Relaxed surfaces of RhPtBeZn (F-43m)

Miller indices refer to the conventional cell with roughly a = 5.9 Å. A slab's termination, or an adsorbate's site, needn't be the most stable one. Unless it was free, the lattice is the bulk crystal's, which may come from another functional.

A (110) slab (7 Be, 7 Pt, 7 Rh and 7 Zn atoms), relaxed in r2SCAN:
28
Lattice="4.1233 0 0 0 5.8312 0 0 0 26.7099" pbc="T T F"
Zn 2.062 4.39 6.947
Rh 0 0.025 7.247
Pt 0 2.909 7.265
Be 2.062 1.461 7.367
Rh 2.062 2.937 9.217
Be 0 4.396 9.192
Pt 2.062 5.794 9.225
Zn 0 1.442 9.277
Be 2.062 1.452 11.258
Pt 0 2.916 11.297
Zn 2.062 4.367 11.302
Rh 0 5.818 11.308
Pt 2.062 0.002 13.355
Zn 0 1.457 13.355
Rh 2.062 2.909 13.355
Be 0 4.371 13.355
Pt 0 2.916 15.413
Zn 2.062 4.367 15.408
Rh 0 5.818 15.402
Be 2.062 1.452 15.452
Zn 0 1.442 17.432
Rh 2.062 2.937 17.493
Be 0 4.396 17.518
Pt 2.062 5.794 17.485
Be 2.062 1.461 19.343
Pt 0 2.909 19.445
Rh 0 0.025 19.463
Zn 2.062 4.39 19.762

A (210) slab (16 Be, 16 Pt, 16 Rh and 16 Zn atoms), relaxed in r2SCAN:
64
Lattice="5.8312 0 0 0 13.039 0 0 0 24.7712" pbc="T T F"
Zn 1.462 1.859 7.139
Be 4.376 1.685 7.59
Pt 5.78 6.543 8.027
Rh 2.928 6.567 7.996
Rh 0.005 13.02 7.956
Pt 2.916 13.022 7.976
Zn 4.329 4.521 8.152
Zn 1.456 10.962 8.235
Be 1.461 4.729 8.642
Be 4.364 11.103 8.656
Pt 0.015 2.712 9.022
Rh 2.898 2.706 9.028
Pt 2.973 9.16 9.097
Rh 5.792 9.168 9.087
Be 1.432 0.649 9.794
Be 4.346 7.201 9.78
Zn 1.467 7.252 9.843
Zn 4.399 0.714 9.857
Pt 2.95 5.215 10.417
Rh 5.804 5.201 10.421
Pt 0.033 11.717 10.417
Rh 2.897 11.707 10.415
Zn 1.455 3.254 11.047
Be 4.381 3.257 11.032
Be 1.447 9.747 10.964
Zn 4.389 9.769 11.069
Rh 0.017 1.311 11.78
Pt 2.912 1.311 11.751
Rh 2.939 7.819 11.773
Pt 5.827 7.818 11.772
Be 1.466 5.87 12.405
Zn 4.381 5.863 12.397
Zn 1.465 12.391 12.374
Be 4.382 12.384 12.366
Rh 2.932 3.904 12.991
Pt 5.828 3.904 13.02
Rh 0.023 10.436 12.998
Pt 2.912 10.437 12.999
Be 1.465 1.959 13.739
Zn 4.371 1.961 13.724
Zn 1.474 8.486 13.703
Be 4.362 8.507 13.807
Rh 2.889 0.015 14.35
Pt 0.034 0.001 14.354
Pt 2.949 6.537 14.354
Rh 5.813 6.547 14.357
Zn 1.483 4.502 14.915
Zn 4.383 11.003 14.928
Be 4.347 4.567 14.978
Be 1.431 11.053 14.991
Pt 2.931 2.504 15.749
Rh 5.814 2.51 15.743
Pt 0.057 9.095 15.674
Rh 2.876 9.087 15.684
Be 4.377 0.487 16.129
Be 1.449 7.151 16.115
Zn 4.372 7.292 16.536
Zn 1.413 0.695 16.619
Pt 2.865 11.711 16.744
Pt 0.001 5.233 16.795
Rh 2.92 5.235 16.816
Rh 0.012 11.688 16.775
Be 1.46 3.531 17.181
Zn 4.378 3.357 17.633

A (331) slab (16 Be, 16 Pt, 16 Rh and 16 Zn atoms), relaxed in r2SCAN with the first 22 atoms held:
64
Lattice="8.2466 0 0 2.0617 8.9865 0 0 0 25.0422" pbc="T T F"
Be 2.062 2.365 10.849
Be 6.185 2.365 10.849
Rh 4.123 0.946 11.183
Rh 8.247 0.946 11.183
Zn 4.123 8.514 11.518
Zn 8.247 8.514 11.518
Pt 2.062 7.095 11.852
Pt 6.185 7.095 11.852
Be 4.123 5.676 12.187
Be 8.247 5.676 12.187
Rh 2.062 4.257 12.521
Rh 6.185 4.257 12.521
Zn 4.123 2.838 12.856
Zn 8.247 2.838 12.856
Pt 2.062 1.419 13.19
Pt 6.185 1.419 13.19
Be 0 0 13.524
Be 4.123 0 13.524
Rh 4.123 7.568 13.859
Rh 8.247 7.568 13.859
Zn 2.062 6.149 14.193
Zn 6.185 6.149 14.193
Zn 8.109 7.546 7.437
Zn 4.273 7.558 7.446
Rh 2.062 8.72 7.504
Pt 2.067 6.087 7.949
Pt 6.189 6.035 7.964
Be 4.044 4.74 8.366
Be 8.343 4.739 8.369
Zn 4.127 1.824 8.593
Zn 8.237 1.955 8.617
Rh 2.093 3.311 8.591
Rh 6.142 3.322 8.591
Pt 2.084 0.49 9.191
Pt 6.161 0.479 9.189
Be 2.062 8.011 9.593
Be 6.184 8.081 9.554
Rh 4.14 6.629 9.834
Rh 8.23 6.629 9.836
Zn 2.063 5.189 10.236
Zn 6.183 5.176 10.254
Pt 4.119 3.733 10.523
Pt 8.247 3.74 10.518
Pt 4.122 4.705 14.554
Pt 8.249 4.715 14.559
Be 6.193 3.347 14.871
Be 2.056 3.37 14.851
Rh 4.082 1.91 15.186
Rh 8.287 1.914 15.185
Zn 6.181 0.469 15.468
Zn 2.068 0.383 15.719
Pt 2.074 7.998 15.91
Pt 6.173 7.972 15.926
Be 4.125 6.608 16.046
Be 8.244 6.621 16.15
Rh 6.192 5.231 16.486
Rh 2.052 5.295 16.502
Pt 2.063 2.506 17.004
Pt 6.181 2.42 17.07
Zn 4.124 3.932 17.103
Zn 8.244 3.923 17.118
Be 4.4 0.912 17.167
Be 7.972 0.925 17.167
Rh 8.253 8.472 17.703

A (100) slab (10 Be, 10 Pt, 10 Rh and 10 Zn atoms), relaxed in r2SCAN:
40
Lattice="5.8312 0 0 0 5.8312 0 0 0 28.9181" pbc="T T F"
Zn 1.458 1.458 7.274
Be 1.458 4.373 7.691
Rh 2.97 2.944 8.636
Pt 5.778 2.954 8.625
Pt 2.969 5.793 8.625
Rh 5.777 5.803 8.636
Be 1.458 1.458 9.966
Zn 4.373 1.458 10.093
Zn 1.458 4.373 10.094
Be 4.373 4.373 10.06
Pt 0.007 0.002 11.557
Rh 2.917 0.003 11.567
Pt 2.908 2.914 11.557
Rh 5.83 2.913 11.567
Zn 1.458 1.458 13.006
Be 4.373 1.458 13.003
Be 1.458 4.373 12.994
Zn 4.373 4.373 12.999
Pt 2.919 0 14.459
Rh 5.829 0 14.459
Rh 2.918 2.916 14.459
Pt 5.828 2.916 14.459
Be 1.458 1.458 15.924
Zn 4.373 1.458 15.919
Zn 1.458 4.373 15.912
Be 4.373 4.373 15.915
Pt 2.908 2.917 17.361
Rh 5.83 2.919 17.351
Pt 0.007 5.829 17.361
Rh 2.917 5.828 17.351
Zn 1.458 1.458 18.824
Zn 4.373 4.373 18.825
Be 4.373 1.458 18.858
Be 1.458 4.373 18.953
Pt 2.969 0.039 20.293
Rh 5.777 0.028 20.282
Rh 2.97 2.887 20.282
Pt 5.778 2.877 20.293
Be 1.458 1.458 21.228
Zn 1.458 4.373 21.644
